Relaxed point defects in ZrO (C2/m)

Each is one defect in a periodic cell, named by the atoms that it adds and removes. Nearby atoms may have rearranged, and its site needn't be the most stable one. Unless it was free, the lattice is the bulk crystal's, which may come from another functional.

One interstitial He atom (HeO30Zr30), relaxed in r2SCAN with the lattice free:
61
Lattice="-3.1642 -6.7108 -6.0513 6.3285 0 12.1025 -10.1229 0 -0.0196" pbc="T T T"
Zr -10.162 -6.702 -5.041
Zr -7.316 -6.706 -4.126
O -7.084 -4.473 -3.996
Zr -9.154 -4.476 -3.069
O -11.222 -4.473 -2.141
Zr -5.928 -4.481 -2.005
Zr -10.978 -2.238 -2.02
Zr -3.083 -4.485 -1.09
Zr -8.148 -2.238 -1.1
O -2.916 -2.238 -1.052
O -8.011 -4.476 -1.048
O -5.041 -4.549 -0.04
O -10.102 -2.238 -0.05
He -5.04 -2.238 -0.041
Zr -6.998 -4.485 1.011
O -2.069 -4.476 0.967
O -7.163 -2.238 0.972
Zr -1.933 -2.238 1.021
O -2.069 0 0.967
Zr -4.152 -4.481 1.925
Zr 0.898 -2.238 1.938
O -8.983 -4.473 2.042
O -8.983 -0.003 2.042
O -3.911 -2.238 2.07
Zr -0.929 -4.476 2.989
Zr -5.99 -2.238 2.978
Zr -0.929 0 2.989
O -2.998 -4.473 3.917
O -8.058 -2.238 3.906
O -2.998 -0.003 3.917
Zr -2.764 -6.706 4.046
Zr -7.828 -4.474 4.037
Zr -7.828 -0.002 4.037
Zr -2.763 -2.238 4.05
Zr 0.081 -6.702 4.962
Zr -4.983 -4.474 4.952
O 0.214 -4.472 5.012
O -4.849 -2.238 5.001
Zr 0.08 -2.238 4.964
Zr -4.983 -0.002 4.952
O 0.214 -0.004 5.012
O -1.876 -6.638 6.011
O -6.938 -4.473 6.002
O -1.877 -2.238 6.012
O -6.938 -0.003 6.002
O -3.967 -4.472 7.009
O 1.095 -2.238 7.022
O -3.967 -0.004 7.009
Zr 1.23 -4.475 7.07
Zr -3.834 -2.238 7.059
Zr 1.23 -0.001 7.07
Zr 4.075 -4.475 7.986
Zr -0.99 -2.238 7.973
Zr 4.075 -0.001 7.986
O -5.819 -2.238 8.096
O -0.756 -0.004 8.106
Zr 2.238 -2.238 9.044
Zr -2.825 0 9.033
O 0.158 -2.238 9.952
O -4.893 -0.003 9.962
O -1.682 0 11.054
